Relaxed structures from a DFT study of interstitial H near the interface of amorphous HfO2 on amorphous InGaZn4O7

They can include metastable forms and reference structures, such as a clean host or a free molecule. Learned potentials proposed many of the starting structures, and made any amorphous part.

A periodic cell (Ga11HHf40In11O157Zn44, charge +1), relaxed in r2SCAN:
264
Lattice="11 0 0 0 11 0 0 0 26.5684" pbc="T T T"
H 7.325 8.523 0.015
O 4.38 8.629 0.114
O 10.942 7.099 0.556
O 2.952 6.462 0.655
In 1.456 2.501 0.845
O 6.84 8.919 0.774
O 9.69 9.496 0.894
Zn 0.14 10.777 1.064
Zn 7.421 6.859 1.244
O 6.15 5.441 1.346
Zn 5.912 1.745 1.375
Zn 2.854 8.349 1.432
O 1.288 4.463 1.469
O 1.853 9.948 1.477
O 5.204 10.888 1.522
In 7.971 10.518 1.603
O 10.855 1.559 2.038
Zn 4.414 5.996 1.968
Zn 3.324 0.058 2.099
Zn 10.19 7.933 2.188
O 7.796 1.421 2.383
O 2.633 1.836 2.463
O 5.417 3.124 2.603
O 8.899 4.107 2.697
Zn 6.918 4.256 2.745
Zn 5.375 9.221 2.744
Ga 9.31 2.345 2.81
O 8.455 7.242 2.8
O 4.214 7.758 2.87
Zn 1.472 5.161 3.213
O 7.038 9.919 3.54
O 3.464 5.383 3.607
Zn 0.999 1.829 3.713
In 3.74 3.193 3.738
O 0.128 6.504 3.652
O 10.276 9.173 3.914
O 4.064 10.531 3.971
In 9.051 5.7 4.146
Zn 5.849 0.323 4.375
O 1.725 3.513 4.433
O 9.99 1.867 4.542
Zn 8.242 8.747 4.536
O 7.092 4.874 4.633
Ga 3.603 6.994 4.642
O 2.211 8.353 4.571
Zn 10.193 10.935 4.741
Ga 0.425 7.952 4.766
O 1.327 0.297 5.083
O 5.028 2.064 5.059
Ga 2.787 10.024 5.151
Zn 6.375 3.363 5.514
O 8.289 7.198 5.675
O 5.076 7.394 5.678
Zn 1.07 4.692 5.909
O 10.069 4.963 5.872
Zn 9.591 3.068 6.131
Zn 6.536 6.149 6.105
O 8.9 10.353 6.08
O 2.424 6.099 6.231
O 6.048 10.847 6.349
Ga 1.211 1.364 6.632
O 0.116 7.928 6.571
O 7.795 2.414 6.729
Zn 5.387 8.985 6.737
Zn 4.704 1.28 6.791
Ga 7.723 0.496 6.934
O 0.499 3.013 6.926
O 5.363 4.514 6.888
O 3.34 9.512 6.872
In 9.479 6.583 7.338
O 2.872 1.14 7.399
Zn 10.247 9.568 7.38
Zn 3.721 5.301 7.497
Zn 2.003 7.674 7.549
O 0.07 0.346 7.672
O 7.64 5.535 7.972
O 6.362 8.351 8.339
In 6.594 3.666 8.433
O 5.252 2.023 8.508
Ga 2.689 10.476 8.46
O 7.719 0.275 8.744
Zn 0.659 3.897 8.724
O 10.708 5.582 8.731
O 9.422 8.399 8.745
O 3.49 6.92 8.833
O 1.442 9.134 8.79
O 2.623 4.165 8.881
Zn 3.329 2.373 9.207
Ga 0.241 0.943 9.423
Zn 4.652 8.37 9.446
Zn 5.759 0.56 9.645
In 6.753 6.473 9.61
O 4.208 10.264 9.591
O 2.045 0.793 9.817
O 10.681 2.615 9.808
In 7.729 9.356 9.795
O 5.354 4.911 10.023
In 10.97 8.963 10.319
Zn 8.288 1.37 10.422
O 7.379 3.134 10.41
In 3.296 5.532 10.45
O 10.111 10.896 10.373
Ga 10.302 5.932 10.466
O 8.449 6.136 10.875
O 6.067 8.015 10.851
O 4.086 2.11 11.033
O 0.574 7.123 11.05
O 6.927 10.996 11.096
Zn 5.582 3.372 11.366
In 3.326 0.002 11.525
O 8.96 8.877 11.495
Zn 8.43 4.285 11.638
O 10.431 4.567 11.723
Zn 10.78 2.641 11.769
O 1.584 9.806 11.907
O 2.297 4.607 12.074
O 3.721 6.912 12.082
Zn 2.077 7.971 12.173
Zn 9.418 10.643 12.241
O 9.092 1.616 12.29
Zn 2.753 2.681 12.396
Zn 8.309 7.402 12.545
Ga 5.175 7.968 12.57
O 4.715 9.757 12.575
Zn 6.38 10.797 12.943
O 1.025 1.836 12.971
Zn 0.571 5.458 13.073
O 5.146 4.028 13.163
O 6.554 7.041 13.411
O 3.714 0.958 13.452
O 8.183 4.12 13.56
Zn 3.488 5.134 13.613
Zn 1.042 10.886 13.69
O 6.542 1.63 13.778
O 1.39 7.132 13.768
Ga 8.273 2.287 13.858
O 9.553 6.677 13.877
O 10.21 9.989 13.875
Zn 6.484 5.101 13.973
Zn 10.745 8.139 14.324
O 7.163 9.599 14.28
O 2.956 3.224 14.396
O 10.935 4.283 14.636
Zn 4.076 10.279 14.594
Hf 4.808 2.251 14.678
O 4.518 8.224 14.712
O 2.179 9.743 14.872
Hf 1.141 2.71 14.987
O 9.31 1.538 15.181
Hf 9.279 5.271 15.337
O 3.108 5.774 15.433
Hf 2.577 7.731 15.408
Hf 8.742 10.341 15.37
Hf 6.508 7.858 15.52
O 0.977 0.876 15.609
O 7.26 5.907 15.608
O 4.759 0.699 16.014
O 5.106 3.781 16.039
O 8.464 8.358 16.114
O 8.194 3.774 16.232
O 0.641 7.952 16.15
O 7.529 0.472 16.547
O 10.244 10.011 16.624
O 1.838 3.329 16.817
Hf 1.306 10.284 16.862
O 5.369 6.568 17.014
O 5.87 9.107 17.009
Hf 3.389 4.653 17.116
O 9.808 6.031 17.124
Hf 8.727 2.079 17.217
O 2.898 8.777 17.181
Hf 6.596 4.724 17.372
Hf 10.091 8.038 17.458
Hf 5.834 0.074 17.661
O 1.938 0.696 18.092
O 10.242 3.52 18.072
Hf 4.465 7.931 18.181
O 10.141 1.036 18.299
O 7.236 2.863 18.33
O 2.965 6.233 18.332
Hf 0.903 2.306 18.513
O 4.88 4.272 18.504
O 0.333 9.382 18.639
O 7.677 5.828 18.753
O 8.75 8.656 18.931
O 7.473 0.275 19.014
O 4.713 9.882 18.967
O 5.077 1.492 19.212
O 2.3 3.794 19.242
Hf 9.559 5.11 19.187
O 0.261 6.825 19.325
Hf 9.342 10.608 19.561
O 5.615 7.414 19.834
Hf 4.175 3.225 20.085
Hf 1.826 5.667 20.087
Hf 7.188 1.982 20.307
Hf 7.645 7.665 20.283
O 8.626 3.632 20.389
Hf 1.047 8.766 20.374
O 0.609 1.985 20.517
O 2.374 10.303 20.584
Hf 4.335 10.964 20.559
O 10.925 4.663 20.746
O 2.72 7.561 20.655
O 8.959 1.113 20.852
O 8.949 6.385 20.967
O 5.881 3.403 21.121
O 10.852 10.331 21.051
O 3.316 1.664 21.191
O 3.57 5.008 21.206
O 8.325 9.508 21.302
O 6.14 0.515 21.437
Hf 9.995 2.733 21.563
Hf 4.668 7.351 21.663
Hf 1.561 0.717 21.843
O 4.694 9.423 21.884
O 10.944 7.968 22.065
O 6.691 7.968 22.166
O 1.386 5.915 22.322
Hf 10.204 5.885 22.48
O 7.837 2.515 22.696
O 5.751 5.874 22.662
Hf 6.579 10.021 22.694
Hf 9.865 9.852 22.84
O 1.708 3.216 22.942
O 10.811 1.134 22.954
Hf 6.519 4.045 22.982
O 1.584 9.716 23.024
Hf 2.915 4.654 23.136
O 10.283 3.922 23.208
O 3.574 7.29 23.377
Hf 1.545 7.697 23.447
O 8.27 5.468 23.511
O 4.6 3.482 23.636
O 8.254 10.85 23.589
O 2.341 0.971 23.796
O 8.848 8.213 23.778
Hf 7.084 7.067 24.07
O 5.673 0.593 24.25
Hf 0.5 2.461 24.487
O 10.966 6.706 24.483
O 6.071 8.905 24.522
Hf 7.735 1.493 24.647
Hf 4.006 1.896 24.839
O 10.734 9.695 24.768
Zn 9.108 4.115 24.901
O 2.451 5.667 24.854
O 7.136 3.545 24.987
Hf 1.792 10.419 25.014
O 9.512 2.08 25.125
O 5.601 6.115 25.282
O 2.115 8.4 25.286
Hf 3.902 7.151 25.476
O 2.35 2.929 25.57
Hf 9.881 8.086 25.626
O 10.946 4.105 25.745
O 3.603 0.056 25.811
O 8.12 7.143 25.985
Hf 5.479 10.234 26.021
O 0.786 0.883 26.064
Zn 5.853 4.364 26.256
O 7.219 0.425 26.361
O 5.031 2.585 26.397
Hf 1.082 5.624 26.397

A periodic cell (Ga11HHf40In11O157Zn44, net moment 1 μB), relaxed in r2SCAN:
264
Lattice="11 0 0 0 11 0 0 0 26.5684" pbc="T T T"
O 4.403 8.656 0.12
O 2.962 6.466 0.647
O 10.96 7.12 0.554
O 6.765 8.743 0.818
In 1.479 2.429 0.883
O 9.59 9.471 0.913
H 5.811 8.582 1.004
Zn 7.48 6.88 1.107
Zn 0.086 10.726 1.074
O 6.163 5.467 1.315
Zn 5.831 1.805 1.395
O 1.872 9.964 1.444
O 5.287 10.961 1.439
O 1.301 4.416 1.453
Zn 2.89 8.366 1.464
In 7.757 10.406 1.651
Zn 4.408 5.928 1.964
O 10.833 1.508 2.057
Zn 3.448 10.963 2.099
Zn 10.151 7.921 2.193
O 7.722 1.32 2.484
O 2.663 1.745 2.489
O 5.382 3.199 2.592
O 8.882 4.024 2.72
Zn 6.921 4.298 2.713
O 8.459 7.148 2.747
Ga 9.262 2.254 2.839
O 4.151 7.681 2.865
Zn 1.435 5.11 3.198
O 3.431 5.322 3.599
Zn 5.435 8.777 3.649
Zn 0.992 1.776 3.705
In 3.716 3.16 3.748
O 0.135 6.478 3.657
O 7.024 9.828 3.675
O 10.272 9.15 3.938
O 4.136 10.431 4.012
In 9.047 5.675 4.127
Zn 5.902 0.391 4.304
O 1.69 3.471 4.422
O 9.986 1.83 4.568
O 7.069 4.902 4.609
O 2.198 8.344 4.583
Ga 3.506 6.905 4.663
Zn 8.332 8.817 4.716
Ga 0.42 7.924 4.773
Zn 10.233 10.915 4.772
O 5.043 2.07 5.046
O 1.347 0.274 5.099
Ga 2.794 10.004 5.172
O 5.136 7.556 5.425
Zn 6.382 3.387 5.504
O 8.286 7.18 5.7
Zn 1.068 4.676 5.888
O 10.071 4.955 5.867
Zn 9.602 3.058 6.13
Zn 6.527 6.189 6.065
O 8.931 10.325 6.12
O 2.472 6.084 6.207
O 6.066 10.856 6.327
Ga 1.228 1.371 6.633
O 0.134 7.895 6.587
O 7.796 2.416 6.723
Zn 4.725 1.27 6.778
Zn 5.378 9.017 6.77
Ga 7.734 0.496 6.931
O 0.518 3.021 6.934
O 5.388 4.602 6.869
O 3.345 9.473 6.895
O 2.891 1.116 7.392
In 9.486 6.561 7.352
Zn 10.313 9.553 7.43
Zn 3.713 5.26 7.538
Zn 1.995 7.673 7.574
O 0.066 0.37 7.67
O 7.681 5.514 8.008
O 6.345 8.323 8.321
In 6.625 3.664 8.413
O 5.252 2.041 8.496
Ga 2.689 10.473 8.471
O 7.71 0.272 8.743
Zn 0.658 3.895 8.73
O 10.743 5.595 8.747
O 3.459 6.923 8.833
O 9.426 8.393 8.765
O 1.401 9.161 8.783
O 2.627 4.158 8.889
Zn 3.338 2.366 9.209
Ga 0.24 0.95 9.425
Zn 4.648 8.359 9.447
Zn 5.764 0.565 9.631
In 6.76 6.457 9.619
O 4.21 10.259 9.597
O 2.047 0.798 9.819
O 10.676 2.619 9.818
In 7.727 9.351 9.794
O 5.341 4.913 10.026
Zn 8.288 1.374 10.424
O 7.38 3.137 10.421
In 10.961 8.969 10.351
O 10.109 10.908 10.382
In 3.29 5.533 10.463
Ga 10.309 5.935 10.478
O 6.069 8.018 10.845
O 8.457 6.143 10.896
O 4.084 2.109 11.042
O 6.926 0.001 11.098
O 0.578 7.127 11.074
Zn 5.582 3.375 11.359
In 3.336 0.005 11.529
O 8.956 8.887 11.51
Zn 8.433 4.284 11.643
O 10.433 4.569 11.736
Zn 10.777 2.642 11.775
O 1.59 9.81 11.916
O 2.291 4.61 12.089
O 3.727 6.911 12.099
Zn 2.084 7.974 12.185
O 9.09 1.622 12.304
Zn 9.404 10.653 12.25
Zn 2.749 2.683 12.399
Zn 8.314 7.403 12.554
Ga 5.184 7.971 12.563
O 4.718 9.757 12.587
Zn 6.385 10.8 12.944
O 1.024 1.836 12.977
Zn 0.577 5.463 13.083
O 5.147 4.024 13.168
O 6.553 7.046 13.417
O 3.714 0.956 13.462
O 8.186 4.125 13.572
Zn 3.495 5.136 13.615
Zn 1.043 10.884 13.691
O 6.544 1.629 13.793
O 1.391 7.14 13.782
Ga 8.273 2.292 13.87
O 9.553 6.682 13.892
O 10.208 9.993 13.881
Zn 6.484 5.105 13.97
Zn 10.747 8.145 14.334
O 7.159 9.603 14.289
O 2.953 3.222 14.402
O 10.934 4.287 14.646
Zn 4.076 10.277 14.601
Hf 4.806 2.249 14.68
O 4.516 8.229 14.733
O 2.178 9.741 14.88
Hf 1.135 2.708 14.988
O 9.313 1.544 15.193
Hf 9.275 5.271 15.341
O 3.107 5.773 15.43
Hf 2.578 7.731 15.422
Hf 8.739 10.34 15.374
Hf 6.503 7.859 15.531
O 0.978 0.874 15.611
O 7.255 5.909 15.613
O 4.757 0.702 16.024
O 5.102 3.782 16.039
O 8.463 8.36 16.117
O 8.188 3.774 16.238
O 0.643 7.953 16.163
O 7.526 0.473 16.546
O 10.245 10.011 16.625
O 1.831 3.324 16.817
Hf 1.304 10.289 16.868
O 5.364 6.575 17.016
O 5.87 9.109 17.023
Hf 3.383 4.645 17.109
O 9.803 6.034 17.129
Hf 8.722 2.078 17.225
O 2.892 8.791 17.191
Hf 6.587 4.724 17.371
Hf 10.093 8.041 17.466
Hf 5.833 0.076 17.669
O 1.936 0.702 18.098
O 10.241 3.519 18.063
Hf 4.454 7.933 18.191
O 10.141 1.037 18.301
O 7.227 2.868 18.331
O 2.953 6.232 18.306
Hf 0.897 2.31 18.52
O 4.871 4.274 18.501
O 7.667 5.832 18.747
O 0.321 9.399 18.652
O 8.738 8.67 18.915
O 7.475 0.287 19.011
O 4.712 9.887 18.976
O 5.071 1.496 19.217
O 2.297 3.8 19.234
Hf 9.553 5.111 19.179
O 0.265 6.847 19.315
Hf 9.344 10.608 19.567
O 5.606 7.404 19.825
Hf 4.166 3.232 20.086
Hf 1.828 5.682 20.071
Hf 7.185 1.987 20.312
Hf 7.639 7.66 20.262
O 8.625 3.641 20.377
Hf 1.045 8.775 20.38
O 0.61 2.001 20.526
O 2.735 7.579 20.604
O 2.375 10.309 20.593
Hf 4.336 10.971 20.569
O 10.929 4.671 20.731
O 8.96 1.122 20.844
O 8.973 6.4 20.922
O 5.877 3.417 21.109
O 10.852 10.349 21.057
O 3.312 1.672 21.199
O 3.566 5.026 21.179
O 8.329 9.51 21.29
O 6.147 0.513 21.435
Hf 9.983 2.74 21.569
Hf 4.667 7.364 21.663
Hf 1.555 0.722 21.849
O 4.708 9.427 21.883
O 6.703 7.944 22.132
O 10.918 7.989 22.066
O 1.382 5.954 22.3
Hf 10.204 5.89 22.453
O 7.843 2.531 22.67
O 5.702 5.88 22.677
Hf 6.625 9.995 22.661
Hf 9.886 9.872 22.868
O 10.811 1.162 22.958
O 1.732 3.277 22.99
Hf 6.53 4.066 22.962
O 1.553 9.738 23.027
Hf 2.944 4.717 23.13
O 10.279 3.943 23.198
O 8.245 5.489 23.402
O 3.535 7.279 23.356
Hf 1.505 7.715 23.469
O 8.265 10.897 23.543
O 4.6 3.506 23.627
O 2.325 0.994 23.796
O 8.79 8.293 23.814
Hf 7.082 7.069 24.093
O 5.68 0.64 24.252
Hf 0.499 2.495 24.502
O 10.935 6.737 24.469
O 6.044 8.913 24.464
Hf 7.745 1.505 24.648
Hf 3.997 1.931 24.828
O 10.742 9.677 24.782
Zn 9.099 4.182 24.899
O 2.429 5.688 24.857
O 7.154 3.581 24.962
Hf 1.792 10.442 25.031
O 9.513 2.116 25.118
O 5.58 6.148 25.279
O 2.145 8.431 25.279
Hf 3.881 7.175 25.475
O 2.34 2.92 25.613
O 10.93 4.145 25.722
Hf 9.82 8.085 25.662
O 3.619 0.073 25.779
O 8.221 6.873 25.878
Hf 5.512 10.28 25.956
O 0.76 0.877 26.074
Zn 5.877 4.399 26.24
O 7.301 0.327 26.299
O 5.053 2.626 26.363
Hf 1.081 5.621 26.415

A periodic cell (Ga11HHf40In11O157Zn44, net moment 1 μB), relaxed in r2SCAN:
264
Lattice="11 0 0 0 11 0 0 0 26.5684" pbc="T T T"
O 4.423 8.586 0.142
O 10.952 7.119 0.557
H 5.305 8.384 0.606
O 2.937 6.474 0.669
In 1.44 2.477 0.876
O 9.658 9.473 0.866
O 6.656 8.859 0.984
Zn 0.115 10.755 1.057
Zn 7.403 7.037 1.158
O 6.173 5.521 1.317
O 1.875 9.942 1.382
Zn 5.869 1.8 1.463
O 1.263 4.45 1.486
Zn 2.792 8.305 1.543
O 5.197 10.963 1.464
In 7.907 10.448 1.603
O 10.835 1.534 2.028
Zn 4.426 5.956 2
Zn 3.341 0.042 2.093
Zn 10.169 7.917 2.202
O 7.769 1.414 2.286
O 2.623 1.816 2.481
O 5.363 3.253 2.582
O 8.889 4.098 2.684
Zn 6.917 4.34 2.72
Ga 9.27 2.326 2.783
O 8.44 7.24 2.796
Zn 5.482 9.176 2.752
O 4.219 7.76 2.859
Zn 1.448 5.154 3.235
O 3.435 5.389 3.611
O 0.119 6.513 3.642
O 7.066 9.969 3.618
Zn 0.968 1.82 3.723
In 3.716 3.193 3.767
O 10.28 9.176 3.903
O 4.065 10.509 3.949
In 9.043 5.702 4.136
Zn 5.83 0.307 4.411
O 1.696 3.509 4.434
O 9.954 1.86 4.518
O 2.204 8.356 4.531
O 7.085 4.884 4.625
Zn 8.251 8.75 4.565
Ga 3.591 6.99 4.653
Zn 10.173 10.933 4.737
Ga 0.421 7.954 4.767
O 5.032 2.061 5.045
O 1.317 0.291 5.08
Ga 2.784 10.021 5.141
Zn 6.383 3.366 5.505
O 8.29 7.195 5.683
O 5.077 7.397 5.664
Zn 1.063 4.691 5.921
O 10.066 4.962 5.865
Zn 9.583 3.066 6.116
Zn 6.535 6.149 6.109
O 8.902 10.343 6.094
O 2.425 6.102 6.226
O 6.029 10.847 6.384
Ga 1.209 1.357 6.633
O 0.124 7.928 6.574
O 7.789 2.409 6.726
Zn 5.38 8.979 6.737
Zn 4.703 1.306 6.796
Ga 7.719 0.492 6.934
O 0.486 3.004 6.925
O 5.362 4.508 6.884
O 3.319 9.494 6.864
In 9.482 6.575 7.339
O 2.872 1.131 7.399
Zn 10.249 9.562 7.383
Zn 3.717 5.289 7.495
Zn 2.008 7.675 7.551
O 0.083 0.332 7.683
O 7.647 5.527 7.97
O 6.365 8.342 8.336
In 6.61 3.653 8.424
O 5.245 2.025 8.524
Ga 2.688 10.471 8.458
O 7.724 0.272 8.748
Zn 0.652 3.889 8.72
O 10.714 5.581 8.74
O 3.487 6.913 8.833
O 9.432 8.394 8.756
O 1.456 9.122 8.815
O 2.617 4.158 8.882
Zn 3.329 2.37 9.216
Ga 0.245 0.939 9.429
Zn 4.652 8.364 9.429
Zn 5.772 0.538 9.622
In 6.747 6.46 9.604
O 4.21 10.259 9.591
O 2.049 0.79 9.825
O 10.675 2.608 9.815
In 7.732 9.345 9.791
O 5.346 4.907 10.038
In 10.969 8.956 10.321
Zn 8.289 1.371 10.42
O 7.38 3.131 10.425
In 3.29 5.525 10.447
O 10.119 10.893 10.388
Ga 10.299 5.928 10.472
O 6.059 8.009 10.848
O 8.444 6.136 10.885
O 4.072 2.112 11.054
O 0.566 7.118 11.078
O 6.931 10.992 11.1
Zn 5.578 3.367 11.361
In 3.337 0.002 11.523
O 8.956 8.875 11.506
Zn 8.425 4.283 11.643
O 10.424 4.565 11.736
Zn 10.775 2.638 11.77
O 1.595 9.808 11.93
O 2.284 4.611 12.085
O 3.721 6.892 12.117
Zn 2.08 7.967 12.177
Zn 9.409 10.64 12.241
O 9.091 1.613 12.302
Zn 2.741 2.688 12.398
Zn 8.304 7.394 12.542
Ga 5.179 7.963 12.548
O 4.713 9.749 12.591
Zn 6.382 10.791 12.939
O 1.02 1.839 12.983
Zn 0.584 5.459 13.067
O 5.149 4.019 13.175
O 6.544 7.046 13.421
O 3.713 0.95 13.471
O 8.187 4.123 13.577
Zn 3.5 5.149 13.601
Zn 1.047 10.882 13.684
O 6.543 1.622 13.792
O 1.385 7.141 13.783
Ga 8.271 2.287 13.86
O 9.54 6.685 13.892
O 10.206 9.995 13.883
Zn 6.483 5.104 13.972
Zn 10.742 8.144 14.319
O 7.15 9.602 14.296
O 2.956 3.227 14.403
O 10.939 4.292 14.647
Zn 4.077 10.275 14.6
Hf 4.806 2.247 14.675
O 4.509 8.232 14.751
O 2.176 9.749 14.893
Hf 1.139 2.711 14.984
O 9.304 1.545 15.192
Hf 9.277 5.271 15.336
O 3.11 5.776 15.43
Hf 2.572 7.733 15.42
Hf 8.735 10.346 15.368
Hf 6.499 7.859 15.525
O 0.967 0.882 15.619
O 7.255 5.909 15.615
O 4.76 0.704 16.031
O 5.109 3.78 16.044
O 8.458 8.363 16.118
O 8.193 3.78 16.248
O 0.634 7.967 16.16
O 7.526 0.474 16.552
O 10.231 10.021 16.632
O 1.839 3.325 16.819
Hf 1.295 10.288 16.861
O 5.367 6.566 17.025
O 5.869 9.104 17.025
Hf 3.393 4.644 17.099
O 9.805 6.036 17.129
Hf 8.725 2.078 17.223
O 2.885 8.778 17.203
Hf 6.593 4.726 17.373
Hf 10.079 8.046 17.454
Hf 5.835 0.071 17.666
O 1.939 0.694 18.095
O 10.248 3.522 18.07
Hf 4.456 7.93 18.188
O 10.143 1.042 18.306
O 7.235 2.866 18.339
O 2.957 6.221 18.315
Hf 0.907 2.305 18.512
O 4.878 4.269 18.504
O 0.311 9.395 18.648
O 7.675 5.833 18.759
O 8.736 8.662 18.924
O 7.482 0.283 19.017
O 4.725 9.875 18.985
O 5.078 1.487 19.221
O 2.302 3.786 19.244
Hf 9.562 5.11 19.18
O 0.274 6.84 19.329
Hf 9.349 10.606 19.562
O 5.608 7.396 19.835
Hf 4.175 3.222 20.08
Hf 1.838 5.674 20.067
Hf 7.195 1.984 20.313
Hf 7.644 7.653 20.27
O 8.634 3.636 20.387
Hf 1.052 8.768 20.367
O 0.622 1.989 20.522
O 2.739 7.57 20.617
O 2.383 10.304 20.573
Hf 4.344 10.961 20.572
O 10.935 4.663 20.736
O 8.969 1.116 20.852
O 8.973 6.393 20.94
O 5.881 3.407 21.119
O 10.864 10.341 21.054
O 3.324 1.661 21.203
O 3.57 5.013 21.183
O 8.336 9.507 21.297
O 6.155 0.503 21.438
Hf 10.004 2.735 21.56
Hf 4.674 7.364 21.664
Hf 1.571 0.711 21.844
O 4.699 9.421 21.908
O 6.703 7.955 22.148
O 10.927 7.991 22.065
O 1.378 5.947 22.317
Hf 10.211 5.88 22.461
O 7.842 2.526 22.682
O 5.725 5.879 22.673
Hf 6.624 10.002 22.676
Hf 9.882 9.869 22.848
O 10.825 1.141 22.954
O 1.728 3.258 22.973
Hf 6.528 4.064 22.972
O 1.622 9.73 23.011
Hf 2.94 4.696 23.117
O 10.286 3.931 23.2
O 8.263 5.488 23.446
O 3.519 7.193 23.35
Hf 1.499 7.726 23.458
O 4.604 3.499 23.641
O 8.275 10.887 23.551
O 2.337 0.996 23.803
O 8.81 8.277 23.802
Hf 7.097 7.076 24.103
O 5.71 0.63 24.254
Hf 0.521 2.464 24.493
O 10.956 6.726 24.485
O 6.063 8.917 24.502
Hf 7.759 1.514 24.633
O 10.797 9.635 24.741
Hf 4.018 1.927 24.857
Zn 9.119 4.153 24.897
O 2.446 5.607 24.899
O 7.165 3.58 24.974
Hf 1.829 10.432 25.023
O 9.533 2.097 25.111
O 5.578 6.132 25.281
O 2.222 8.419 25.263
Hf 3.841 7.064 25.439
O 2.363 2.9 25.622
O 10.949 4.109 25.736
Hf 9.827 8.09 25.659
O 3.659 0.035 25.763
O 8.172 6.98 25.921
Hf 5.572 10.302 25.973
O 0.783 0.867 26.054
O 7.323 0.324 26.283
Zn 5.916 4.383 26.287
O 5.098 2.587 26.384
Hf 1.06 5.613 26.435
